Relaxed structures from a DFT study of SiF3CH3 adsorbed on Si-terminated CoSi2(111)

They can include metastable forms and reference structures, such as a clean host or a free molecule. Learned potentials proposed many of the starting structures, and made any amorphous part.

A slab (CCo36F3H3Si73), relaxed in rev-vdW-DF2 with the first 54 atoms held:
116
Lattice="11.3475 0 0 -5.6737 9.8272 0 0 0 30" pbc="T T F"
Si 0 2.184 6
Si 3.783 2.184 6
Si 7.565 2.184 6
Si -1.891 5.46 6
Si 1.891 5.46 6
Si 5.674 5.46 6
Si -3.782 8.735 6
Si 0 8.735 6
Si 3.783 8.735 6
Co 1.891 1.092 6.772
Co 5.674 1.092 6.772
Co 9.456 1.092 6.772
Co 0 4.368 6.772
Co 3.783 4.368 6.772
Co 7.565 4.368 6.772
Co -1.891 7.643 6.772
Co 1.891 7.643 6.772
Co 5.674 7.643 6.772
Si 0 0 7.544
Si 3.783 0 7.544
Si 7.565 0 7.544
Si -1.891 3.276 7.544
Si 1.891 3.276 7.544
Si 5.674 3.276 7.544
Si -3.783 6.552 7.544
Si 0 6.552 7.544
Si 3.783 6.552 7.544
Si 1.891 1.092 9.088
Si 5.674 1.092 9.088
Si 9.456 1.092 9.088
Si 0 4.368 9.088
Si 3.783 4.368 9.088
Si 7.565 4.368 9.088
Si -1.891 7.643 9.088
Si 1.891 7.643 9.088
Si 5.674 7.643 9.088
Co 0 0 9.861
Co 3.783 0 9.861
Co 7.565 0 9.861
Co -1.891 3.276 9.861
Co 1.891 3.276 9.861
Co 5.674 3.276 9.861
Co -3.783 6.552 9.861
Co 0 6.552 9.861
Co 3.783 6.552 9.861
Si 0 2.184 10.633
Si 3.783 2.184 10.633
Si 7.565 2.184 10.633
Si -1.891 5.46 10.633
Si 1.891 5.46 10.633
Si 5.674 5.46 10.633
Si -3.782 8.735 10.633
Si 0 8.735 10.633
Si 3.783 8.735 10.633
Si -1.855 3.255 12.193
Si 1.928 3.254 12.193
Si 5.709 3.255 12.193
Si -3.747 6.531 12.193
Si 0.036 6.531 12.193
Si 3.819 6.53 12.193
Si -5.636 9.806 12.193
Si -1.856 9.807 12.193
Si 1.927 9.807 12.193
Co 0.034 2.164 12.937
Co 3.816 2.165 12.939
Co 7.597 2.165 12.938
Co -1.859 5.441 12.938
Co 1.924 5.439 12.937
Co 5.707 5.44 12.938
Co -3.749 8.716 12.939
Co 0.031 8.717 12.937
Co 3.816 8.717 12.937
Si 1.919 1.076 13.715
Si 5.701 1.076 13.715
Si 9.484 1.076 13.711
Si 0.028 4.351 13.711
Si 3.811 4.352 13.713
Si 7.592 4.352 13.714
Si -1.864 7.627 13.715
Si 1.919 7.628 13.707
Si 5.702 7.627 13.713
Si 0.03 2.166 15.255
Si 3.812 2.167 15.258
Si 7.593 2.168 15.256
Si -1.863 5.443 15.256
Si 1.921 5.442 15.256
Si 5.703 5.442 15.256
Si -3.753 8.719 15.258
Si 0.027 8.72 15.253
Si 3.813 8.719 15.256
Co 1.918 1.077 16.018
Co 5.701 1.075 16.02
Co 9.485 1.077 16.012
Co 0.027 4.35 16.012
Co 3.81 4.352 16.015
Co 7.592 4.352 16.017
Co -1.863 7.628 16.02
Co 1.917 7.628 16.006
Co 5.702 7.627 16.015
Si -1.869 3.263 16.695
Si 1.913 3.265 16.699
Si 5.696 3.263 16.698
Si -3.761 6.539 16.698
Si 0.024 6.534 16.687
Si 3.803 6.54 16.692
Si -5.654 9.814 16.699
Si -1.871 9.815 16.699
Si 1.918 9.815 16.687
H 0.128 8.676 19.152
F 1.846 6.147 19.76
F 3.166 8.343 19.774
C 0.358 8.533 20.218
Si 1.92 7.594 20.426
H -0.48 7.995 20.683
H 0.438 9.524 20.689
F 2.272 7.372 21.962

A slab (CCo36F3H3Si73), relaxed in rev-vdW-DF2 with the first 54 atoms held:
116
Lattice="11.3475 0 0 -5.6737 9.8272 0 0 0 30" pbc="T T F"
Si 0 2.184 6
Si 3.783 2.184 6
Si 7.565 2.184 6
Si -1.891 5.46 6
Si 1.891 5.46 6
Si 5.674 5.46 6
Si -3.782 8.735 6
Si 0 8.735 6
Si 3.783 8.735 6
Co 1.891 1.092 6.772
Co 5.674 1.092 6.772
Co 9.456 1.092 6.772
Co 0 4.368 6.772
Co 3.783 4.368 6.772
Co 7.565 4.368 6.772
Co -1.891 7.643 6.772
Co 1.891 7.643 6.772
Co 5.674 7.643 6.772
Si 0 0 7.544
Si 3.783 0 7.544
Si 7.565 0 7.544
Si -1.891 3.276 7.544
Si 1.891 3.276 7.544
Si 5.674 3.276 7.544
Si -3.783 6.552 7.544
Si 0 6.552 7.544
Si 3.783 6.552 7.544
Si 1.891 1.092 9.088
Si 5.674 1.092 9.088
Si 9.456 1.092 9.088
Si 0 4.368 9.088
Si 3.783 4.368 9.088
Si 7.565 4.368 9.088
Si -1.891 7.643 9.088
Si 1.891 7.643 9.088
Si 5.674 7.643 9.088
Co 0 0 9.861
Co 3.783 0 9.861
Co 7.565 0 9.861
Co -1.891 3.276 9.861
Co 1.891 3.276 9.861
Co 5.674 3.276 9.861
Co -3.783 6.552 9.861
Co 0 6.552 9.861
Co 3.783 6.552 9.861
Si 0 2.184 10.633
Si 3.783 2.184 10.633
Si 7.565 2.184 10.633
Si -1.891 5.46 10.633
Si 1.891 5.46 10.633
Si 5.674 5.46 10.633
Si -3.782 8.735 10.633
Si 0 8.735 10.633
Si 3.783 8.735 10.633
Si -1.855 3.255 12.193
Si 1.927 3.255 12.193
Si 5.71 3.255 12.193
Si -3.746 6.531 12.193
Si 0.035 6.53 12.193
Si 3.819 6.531 12.193
Si -5.637 9.806 12.193
Si -1.856 9.805 12.193
Si 1.927 9.806 12.193
Co 0.032 2.164 12.938
Co 3.815 2.164 12.937
Co 7.598 2.165 12.938
Co -1.859 5.441 12.939
Co 1.923 5.441 12.937
Co 5.708 5.442 12.937
Co -3.75 8.716 12.939
Co 0.032 8.716 12.937
Co 3.816 8.717 12.938
Si 1.918 1.076 13.713
Si 5.701 1.075 13.711
Si 9.484 1.076 13.714
Si 0.027 4.351 13.713
Si 3.81 4.352 13.707
Si 7.593 4.352 13.716
Si -1.864 7.627 13.715
Si 1.919 7.628 13.711
Si 5.701 7.628 13.716
Si 0.028 2.167 15.256
Si 3.811 2.166 15.256
Si 7.595 2.167 15.256
Si -1.863 5.443 15.257
Si 1.919 5.443 15.256
Si 5.705 5.444 15.254
Si -3.754 8.718 15.258
Si 0.028 8.718 15.255
Si 3.812 8.719 15.256
Co 1.918 1.076 16.015
Co 5.701 1.074 16.012
Co 9.484 1.076 16.018
Co 0.027 4.351 16.015
Co 3.811 4.353 16.006
Co 7.592 4.352 16.02
Co -1.863 7.628 16.018
Co 1.917 7.629 16.012
Co 5.701 7.627 16.02
Si -1.869 3.263 16.698
Si 1.915 3.264 16.692
Si 5.694 3.259 16.687
Si -3.759 6.54 16.698
Si 0.024 6.538 16.699
Si 3.799 6.539 16.687
Si -5.652 9.815 16.698
Si -1.869 9.816 16.699
Si 1.912 9.814 16.695
H 5.6 5.389 19.151
F 3.838 2.891 19.767
F 2.556 5.11 19.766
C 5.365 5.254 20.218
Si 3.788 4.342 20.426
H 6.194 4.703 20.686
H 5.302 6.247 20.685
F 3.427 4.134 21.962

A slab (CCo36F3H3Si73), relaxed in rev-vdW-DF2 with the first 54 atoms held:
116
Lattice="11.3475 0 0 -5.6737 9.8272 0 0 0 30" pbc="T T F"
Si 0 2.184 6
Si 3.783 2.184 6
Si 7.565 2.184 6
Si -1.891 5.46 6
Si 1.891 5.46 6
Si 5.674 5.46 6
Si -3.782 8.735 6
Si 0 8.735 6
Si 3.783 8.735 6
Co 1.891 1.092 6.772
Co 5.674 1.092 6.772
Co 9.456 1.092 6.772
Co 0 4.368 6.772
Co 3.783 4.368 6.772
Co 7.565 4.368 6.772
Co -1.891 7.643 6.772
Co 1.891 7.643 6.772
Co 5.674 7.643 6.772
Si 0 0 7.544
Si 3.783 0 7.544
Si 7.565 0 7.544
Si -1.891 3.276 7.544
Si 1.891 3.276 7.544
Si 5.674 3.276 7.544
Si -3.783 6.552 7.544
Si 0 6.552 7.544
Si 3.783 6.552 7.544
Si 1.891 1.092 9.088
Si 5.674 1.092 9.088
Si 9.456 1.092 9.088
Si 0 4.368 9.088
Si 3.783 4.368 9.088
Si 7.565 4.368 9.088
Si -1.891 7.643 9.088
Si 1.891 7.643 9.088
Si 5.674 7.643 9.088
Co 0 0 9.861
Co 3.783 0 9.861
Co 7.565 0 9.861
Co -1.891 3.276 9.861
Co 1.891 3.276 9.861
Co 5.674 3.276 9.861
Co -3.783 6.552 9.861
Co 0 6.552 9.861
Co 3.783 6.552 9.861
Si 0 2.184 10.633
Si 3.783 2.184 10.633
Si 7.565 2.184 10.633
Si -1.891 5.46 10.633
Si 1.891 5.46 10.633
Si 5.674 5.46 10.633
Si -3.782 8.735 10.633
Si 0 8.735 10.633
Si 3.783 8.735 10.633
Si -1.855 3.255 12.193
Si 1.928 3.254 12.193
Si 5.709 3.255 12.193
Si -3.746 6.531 12.193
Si 0.036 6.531 12.193
Si 3.819 6.53 12.193
Si -5.636 9.806 12.193
Si -1.856 9.807 12.193
Si 1.927 9.807 12.193
Co 0.034 2.164 12.937
Co 3.816 2.165 12.939
Co 7.598 2.165 12.938
Co -1.859 5.441 12.938
Co 1.925 5.44 12.937
Co 5.707 5.44 12.938
Co -3.749 8.716 12.939
Co 0.031 8.717 12.937
Co 3.816 8.717 12.937
Si 1.919 1.076 13.715
Si 5.702 1.076 13.715
Si 9.484 1.076 13.711
Si 0.028 4.351 13.711
Si 3.811 4.352 13.713
Si 7.593 4.352 13.714
Si -1.864 7.627 13.715
Si 1.919 7.628 13.707
Si 5.702 7.627 13.713
Si 0.031 2.166 15.255
Si 3.812 2.167 15.258
Si 7.593 2.168 15.256
Si -1.863 5.443 15.256
Si 1.921 5.442 15.256
Si 5.704 5.442 15.256
Si -3.753 8.719 15.258
Si 0.027 8.72 15.253
Si 3.813 8.719 15.256
Co 1.918 1.076 16.018
Co 5.702 1.075 16.02
Co 9.485 1.077 16.012
Co 0.027 4.35 16.012
Co 3.81 4.352 16.015
Co 7.593 4.352 16.017
Co -1.863 7.628 16.02
Co 1.917 7.628 16.006
Co 5.702 7.627 16.015
Si -1.868 3.263 16.695
Si 1.913 3.265 16.699
Si 5.696 3.263 16.698
Si -3.761 6.539 16.698
Si 0.025 6.534 16.687
Si 3.803 6.54 16.692
Si -5.654 9.814 16.699
Si -1.871 9.815 16.698
Si 1.919 9.815 16.687
H 0.117 8.664 19.147
F 1.906 6.188 19.775
F 3.164 8.421 19.764
C 0.353 8.537 20.214
Si 1.941 7.643 20.427
H -0.469 7.98 20.685
H 0.407 9.533 20.676
F 2.303 7.447 21.964

A slab (CCo36F3H3Si73), relaxed in rev-vdW-DF2 with the first 54 atoms held:
116
Lattice="11.3475 0 0 -5.6737 9.8272 0 0 0 30" pbc="T T F"
Si 0 2.184 6
Si 3.783 2.184 6
Si 7.565 2.184 6
Si -1.891 5.46 6
Si 1.891 5.46 6
Si 5.674 5.46 6
Si -3.782 8.735 6
Si 0 8.735 6
Si 3.783 8.735 6
Co 1.891 1.092 6.772
Co 5.674 1.092 6.772
Co 9.456 1.092 6.772
Co 0 4.368 6.772
Co 3.783 4.368 6.772
Co 7.565 4.368 6.772
Co -1.891 7.643 6.772
Co 1.891 7.643 6.772
Co 5.674 7.643 6.772
Si 0 0 7.544
Si 3.783 0 7.544
Si 7.565 0 7.544
Si -1.891 3.276 7.544
Si 1.891 3.276 7.544
Si 5.674 3.276 7.544
Si -3.783 6.552 7.544
Si 0 6.552 7.544
Si 3.783 6.552 7.544
Si 1.891 1.092 9.088
Si 5.674 1.092 9.088
Si 9.456 1.092 9.088
Si 0 4.368 9.088
Si 3.783 4.368 9.088
Si 7.565 4.368 9.088
Si -1.891 7.643 9.088
Si 1.891 7.643 9.088
Si 5.674 7.643 9.088
Co 0 0 9.861
Co 3.783 0 9.861
Co 7.565 0 9.861
Co -1.891 3.276 9.861
Co 1.891 3.276 9.861
Co 5.674 3.276 9.861
Co -3.783 6.552 9.861
Co 0 6.552 9.861
Co 3.783 6.552 9.861
Si 0 2.184 10.633
Si 3.783 2.184 10.633
Si 7.565 2.184 10.633
Si -1.891 5.46 10.633
Si 1.891 5.46 10.633
Si 5.674 5.46 10.633
Si -3.782 8.735 10.633
Si 0 8.735 10.633
Si 3.783 8.735 10.633
Si -1.855 3.255 12.193
Si 1.928 3.255 12.193
Si 5.709 3.254 12.193
Si -3.746 6.531 12.193
Si 0.036 6.531 12.193
Si 3.818 6.53 12.193
Si -5.637 9.807 12.193
Si -1.854 9.807 12.193
Si 1.926 9.806 12.193
Co 0.034 2.166 12.938
Co 3.815 2.165 12.939
Co 7.597 2.165 12.937
Co -1.858 5.441 12.938
Co 1.924 5.441 12.938
Co 5.706 5.44 12.937
Co -3.748 8.718 12.937
Co 0.032 8.717 12.939
Co 3.814 8.717 12.937
Si 1.919 1.077 13.715
Si 5.701 1.076 13.715
Si 9.483 1.077 13.711
Si 0.028 4.352 13.714
Si 3.81 4.352 13.713
Si 7.593 4.351 13.711
Si -1.863 7.628 13.716
Si 1.919 7.627 13.713
Si 5.702 7.628 13.707
Si 0.03 2.168 15.256
Si 3.811 2.167 15.258
Si 7.593 2.167 15.255
Si -1.861 5.443 15.256
Si 1.92 5.443 15.256
Si 5.702 5.442 15.256
Si -3.752 8.72 15.254
Si 0.029 8.719 15.257
Si 3.81 8.719 15.256
Co 1.919 1.076 16.02
Co 5.702 1.077 16.018
Co 9.482 1.078 16.012
Co 0.027 4.352 16.018
Co 3.81 4.352 16.016
Co 7.593 4.35 16.012
Co -1.865 7.628 16.02
Co 1.918 7.628 16.015
Co 5.703 7.629 16.006
Si -1.87 3.263 16.695
Si 1.913 3.264 16.698
Si 5.696 3.265 16.699
Si -3.763 6.535 16.688
Si 0.022 6.539 16.698
Si 3.806 6.54 16.692
Si -5.657 9.815 16.687
Si -1.867 9.816 16.698
Si 1.915 9.814 16.699
H -3.843 8.683 19.145
F 5.742 6.193 19.777
F 4.457 8.411 19.763
C -4.081 8.561 20.213
Si 5.69 7.648 20.427
H -3.253 8.018 20.691
H -4.148 9.56 20.667
F 5.33 7.45 21.965

A slab (CCo36F3H3Si73), relaxed in rev-vdW-DF2 with the first 54 atoms held:
116
Lattice="11.3475 0 0 -5.6737 9.8272 0 0 0 30" pbc="T T F"
Si 0 2.184 6
Si 3.783 2.184 6
Si 7.565 2.184 6
Si -1.891 5.46 6
Si 1.891 5.46 6
Si 5.674 5.46 6
Si -3.782 8.735 6
Si 0 8.735 6
Si 3.783 8.735 6
Co 1.891 1.092 6.772
Co 5.674 1.092 6.772
Co 9.456 1.092 6.772
Co 0 4.368 6.772
Co 3.783 4.368 6.772
Co 7.565 4.368 6.772
Co -1.891 7.643 6.772
Co 1.891 7.643 6.772
Co 5.674 7.643 6.772
Si 0 0 7.544
Si 3.783 0 7.544
Si 7.565 0 7.544
Si -1.891 3.276 7.544
Si 1.891 3.276 7.544
Si 5.674 3.276 7.544
Si -3.783 6.552 7.544
Si 0 6.552 7.544
Si 3.783 6.552 7.544
Si 1.891 1.092 9.088
Si 5.674 1.092 9.088
Si 9.456 1.092 9.088
Si 0 4.368 9.088
Si 3.783 4.368 9.088
Si 7.565 4.368 9.088
Si -1.891 7.643 9.088
Si 1.891 7.643 9.088
Si 5.674 7.643 9.088
Co 0 0 9.861
Co 3.783 0 9.861
Co 7.565 0 9.861
Co -1.891 3.276 9.861
Co 1.891 3.276 9.861
Co 5.674 3.276 9.861
Co -3.783 6.552 9.861
Co 0 6.552 9.861
Co 3.783 6.552 9.861
Si 0 2.184 10.633
Si 3.783 2.184 10.633
Si 7.565 2.184 10.633
Si -1.891 5.46 10.633
Si 1.891 5.46 10.633
Si 5.674 5.46 10.633
Si -3.782 8.735 10.633
Si 0 8.735 10.633
Si 3.783 8.735 10.633
Si -1.855 3.256 12.193
Si 1.927 3.256 12.193
Si 5.71 3.256 12.193
Si -3.746 6.53 12.193
Si 0.036 6.529 12.193
Si 3.818 6.53 12.193
Si -5.638 9.806 12.193
Si -1.856 9.806 12.193
Si 1.927 9.806 12.193
Co 0.033 2.165 12.937
Co 3.815 2.165 12.937
Co 7.598 2.165 12.937
Co -1.859 5.441 12.939
Co 1.924 5.441 12.939
Co 5.706 5.441 12.938
Co -3.75 8.715 12.938
Co 0.033 8.714 12.937
Co 3.815 8.716 12.938
Si 1.918 1.076 13.711
Si 5.701 1.076 13.707
Si 9.484 1.076 13.711
Si 0.027 4.351 13.715
Si 3.81 4.352 13.713
Si 7.592 4.352 13.713
Si -1.864 7.627 13.715
Si 1.919 7.627 13.715
Si 5.701 7.627 13.714
Si 0.029 2.168 15.255
Si 3.811 2.168 15.256
Si 7.594 2.168 15.256
Si -1.862 5.443 15.257
Si 1.92 5.443 15.257
Si 5.702 5.443 15.256
Si -3.754 8.717 15.256
Si 0.029 8.716 15.254
Si 3.812 8.717 15.256
Co 1.916 1.077 16.011
Co 5.701 1.074 16.006
Co 9.485 1.077 16.012
Co 0.027 4.351 16.018
Co 3.81 4.352 16.015
Co 7.592 4.352 16.016
Co -1.864 7.628 16.02
Co 1.918 7.628 16.02
Co 5.701 7.627 16.018
Si -1.871 3.261 16.699
Si 1.914 3.261 16.699
Si 5.695 3.261 16.693
Si -3.761 6.538 16.698
Si 0.022 6.536 16.698
Si 3.804 6.538 16.698
Si -5.652 9.815 16.695
Si -1.872 9.818 16.687
Si 1.916 9.818 16.688
H 0.025 8.804 19.143
F 4.39 1.738 19.765
F 6.953 1.76 19.779
C 0.017 9.069 20.21
Si 5.673 1.063 20.428
H -0.873 8.617 20.671
H 0.91 8.633 20.68
F 5.661 1.472 21.966
